Relaxed structures: Fm-3m Cu(110) on P3121 GaPO4(10-12)

8 cells of Cu(110) on 1 of GaPO4(10-12), with [1-10] along [1-210]; the film is strained by −2.9% and −4.1% in the plane and +3.4% along its normal. The learned potential PET-MAD placed the film on the substrate, for up to three pairs of terminations. DFT then relaxed up to 6 Å on each side of the interface, with the rest of the substrate held and the rest of the film rigid, and the same atoms of each slab alone.

The interface (Cu80Ga18O72P18), relaxed in r2SCAN+rVV10:
188
Lattice="4.8423 0 0 0 13.858 0 0 0 46.08" pbc="T T F"
O 4.545 3.395 6.583
O 3.987 0.604 7.71
O 1.042 12.638 7.694
P 3.883 3.861 7.799
O 4.039 5.474 7.907
O 2.362 3.64 7.983
O 3.94 10.271 8.248
P 0.245 13.81 8.399
Ga 0.553 11.266 8.744
O 1.285 0.82 9.128
Ga 1.339 2.66 9.087
O 4.514 3.381 9.16
Ga 3.363 6.279 9.286
O 3.338 8.084 9.275
P 3.199 9.589 9.4
O 1.724 10.024 9.42
O 4.498 12.77 9.623
O 1.719 5.833 9.927
O 3.863 10.054 10.726
O 1.839 2.99 10.859
Ga 3.556 13.248 11.142
O 3.6 1.192 11.231
O 4.416 5.927 11.153
P 1.1 6.368 11.207
O 1.146 7.889 11.208
O 1.867 12.585 11.409
P 2.663 2.225 11.873
Ga 0.152 9.248 11.921
O 1.787 5.778 12.438
O 4.468 12.459 12.537
O 3.561 3.264 12.595
Ga 3.517 5.095 12.614
O 1.246 10.503 12.606
P 1.093 12.027 12.619
O 1.773 1.484 12.894
O 4.077 8.337 13.192
O 1.656 12.543 13.946
O 4.194 5.538 14.243
Ga 1.096 1.927 14.523
O 1.139 3.758 14.542
P 3.514 8.853 14.519
O 3.668 10.377 14.531
O 2.047 8.421 14.6
O 4.245 1.305 14.75
P 0.236 4.78 15.238
Ga 2.65 11.709 15.238
O 4.245 8.256 15.726
O 2.047 1.139 15.876
O 1.139 5.802 15.934
O 3.668 13.041 15.944
P 3.514 0.708 15.957
Ga 1.096 7.633 15.952
O 4.194 4.022 16.233
O 1.656 10.875 16.53
O 4.077 1.223 17.284
O 1.773 8.076 17.581
Ga 3.517 4.465 17.862
O 3.561 6.296 17.881
O 4.468 10.96 17.939
P 1.093 11.391 17.857
O 1.246 12.915 17.87
O 1.823 3.843 18.088
Ga 0.229 0.389 18.576
P 2.657 7.318 18.576
O 1.823 10.794 19.064
O 4.468 3.677 19.214
O 1.246 1.721 19.283
P 1.093 3.246 19.295
O 3.561 8.34 19.272
Ga 3.517 10.171 19.291
O 1.773 6.56 19.571
O 4.077 13.413 19.869
O 1.656 3.761 20.622
O 4.194 10.614 20.92
P 3.514 0.071 21.196
O 3.668 1.595 21.208
Ga 1.096 7.004 21.2
O 1.139 8.834 21.219
O 2.036 13.511 21.254
O 4.261 6.376 21.497
Ga 2.62 2.92 21.938
P 0.238 9.853 21.909
O 4.231 13.304 22.399
O 2.027 6.131 22.511
O 1.124 10.885 22.628
Ga 1.091 12.71 22.588
O 3.664 4.215 22.656
P 3.501 5.749 22.68
O 4.182 9.086 22.87
O 1.492 2.229 23.215
O 4.013 6.247 24.039
O 1.832 8.519 24.201
O 1.817 13.203 24.174
Ga 3.41 9.44 24.455
O 4.266 1.978 24.57
P 0.848 2.566 24.56
O 3.328 11.236 24.696
O 0.866 4.067 24.84
P 2.456 12.357 25.28
Ga 4.619 5.409 25.608
P 1.216 8.196 25.565
O 1.612 1.854 25.728
O 4.604 8.712 25.692
O 1.27 6.692 25.875
O 3.453 13.318 26.032
Ga 3.419 1.361 26.112
O 1.42 11.847 26.259
O 2.098 8.986 26.555
Cu 1.29 2.362 27.821
Cu 1.276 5.789 27.848
Cu 3.705 5.678 27.854
Cu 3.672 9.15 27.927
Cu 1.247 12.601 28.017
Cu 3.685 12.658 27.992
Cu 3.728 2.407 28.134
Cu 1.22 9.267 28.239
Cu 0.073 0.59 29.184
Cu 2.474 0.599 29.189
Cu 0.097 4.103 29.234
Cu 2.463 4.104 29.237
Cu 0.034 7.429 29.263
Cu 2.479 7.405 29.272
Cu 0.008 10.957 29.338
Cu 2.487 10.969 29.352
Cu 1.265 2.327 30.476
Cu 3.672 9.18 30.526
Cu 1.257 12.735 30.528
Cu 3.682 12.756 30.533
Cu 3.689 2.345 30.584
Cu 3.687 5.745 30.586
Cu 1.261 5.778 30.581
Cu 1.253 9.207 30.634
Cu 0.051 0.605 31.843
Cu 2.47 0.608 31.838
Cu 0.058 4.036 31.871
Cu 2.466 4.031 31.877
Cu 0.043 7.488 31.892
Cu 2.473 7.493 31.892
Cu 0.043 10.986 31.877
Cu 2.471 10.985 31.874
Cu 1.26 12.725 33.145
Cu 1.258 2.307 33.155
Cu 3.682 2.311 33.181
Cu 1.261 5.769 33.173
Cu 3.678 5.764 33.177
Cu 1.257 9.243 33.176
Cu 3.681 9.246 33.151
Cu 3.678 12.724 33.151
Cu 0.048 0.581 34.478
Cu 2.469 0.581 34.478
Cu 0.048 4.046 34.478
Cu 2.469 4.046 34.478
Cu 0.048 7.51 34.478
Cu 2.469 7.51 34.478
Cu 0.048 10.975 34.478
Cu 2.469 10.975 34.478
Cu 1.259 2.314 35.759
Cu 3.68 2.314 35.759
Cu 1.259 5.778 35.759
Cu 3.68 5.778 35.759
Cu 1.259 9.243 35.759
Cu 3.68 9.243 35.759
Cu 1.259 12.707 35.759
Cu 3.68 12.707 35.759
Cu 0.052 0.581 37.037
Cu 2.473 0.581 37.037
Cu 0.052 4.046 37.037
Cu 2.473 4.046 37.037
Cu 0.052 7.51 37.037
Cu 2.473 7.51 37.037
Cu 0.052 10.975 37.037
Cu 2.473 10.975 37.037
Cu 1.262 2.312 38.356
Cu 3.683 2.312 38.356
Cu 1.262 5.777 38.356
Cu 3.683 5.777 38.356
Cu 1.262 9.241 38.356
Cu 3.683 9.241 38.356
Cu 1.262 12.706 38.356
Cu 3.683 12.706 38.356
Cu 0.051 0.58 39.563
Cu 2.473 0.58 39.563
Cu 0.051 4.045 39.563
Cu 2.473 4.045 39.563
Cu 0.051 7.509 39.563
Cu 2.473 7.509 39.563
Cu 0.051 10.974 39.563
Cu 2.473 10.974 39.563

The strained slab of Fm-3m Cu(110) alone (Cu80), relaxed in r2SCAN+rVV10:
80
Lattice="4.8423 0 0 0 13.858 0 0 0 25.6" pbc="T T F"
Cu 1.251 2.318 6.989
Cu 3.672 2.318 6.989
Cu 1.251 5.782 6.989
Cu 3.672 5.782 6.989
Cu 1.251 9.247 6.989
Cu 3.672 9.247 6.989
Cu 1.251 12.711 6.989
Cu 3.672 12.711 6.989
Cu 0.04 0.586 8.198
Cu 2.461 0.586 8.198
Cu 0.04 4.05 8.198
Cu 2.461 4.05 8.198
Cu 0.04 7.515 8.198
Cu 2.461 7.515 8.198
Cu 0.04 10.979 8.198
Cu 2.461 10.979 8.198
Cu 1.25 2.318 9.538
Cu 3.672 2.318 9.538
Cu 1.25 5.783 9.538
Cu 3.672 5.783 9.538
Cu 1.25 9.247 9.538
Cu 3.672 9.247 9.538
Cu 1.25 12.712 9.538
Cu 3.672 12.712 9.538
Cu 0.04 0.586 10.826
Cu 2.461 0.586 10.826
Cu 0.04 4.05 10.826
Cu 2.461 4.05 10.826
Cu 0.04 7.515 10.826
Cu 2.461 7.515 10.826
Cu 0.04 10.979 10.826
Cu 2.461 10.979 10.826
Cu 1.25 2.318 12.137
Cu 3.671 2.318 12.137
Cu 1.25 5.783 12.137
Cu 3.671 5.783 12.137
Cu 1.25 9.247 12.137
Cu 3.671 9.247 12.137
Cu 1.25 12.712 12.137
Cu 3.671 12.712 12.137
Cu 0.039 0.586 13.442
Cu 2.46 0.586 13.442
Cu 0.039 4.05 13.442
Cu 2.46 4.05 13.442
Cu 0.039 7.515 13.442
Cu 2.46 7.515 13.442
Cu 0.039 10.979 13.442
Cu 2.46 10.979 13.442
Cu 1.25 2.318 14.723
Cu 3.671 2.318 14.723
Cu 1.25 5.783 14.723
Cu 3.671 5.783 14.723
Cu 1.25 9.247 14.723
Cu 3.671 9.247 14.723
Cu 1.25 12.712 14.723
Cu 3.671 12.712 14.723
Cu 0.042 0.586 16.001
Cu 2.463 0.586 16.001
Cu 0.042 4.05 16.001
Cu 2.463 4.05 16.001
Cu 0.042 7.515 16.001
Cu 2.463 7.515 16.001
Cu 0.042 10.979 16.001
Cu 2.463 10.979 16.001
Cu 1.253 2.317 17.319
Cu 3.674 2.317 17.319
Cu 1.253 5.782 17.319
Cu 3.674 5.782 17.319
Cu 1.253 9.246 17.319
Cu 3.674 9.246 17.319
Cu 1.253 12.71 17.319
Cu 3.674 12.71 17.319
Cu 0.042 0.585 18.527
Cu 2.463 0.585 18.527
Cu 0.042 4.049 18.527
Cu 2.463 4.049 18.527
Cu 0.042 7.514 18.527
Cu 2.463 7.514 18.527
Cu 0.042 10.978 18.527
Cu 2.463 10.978 18.527
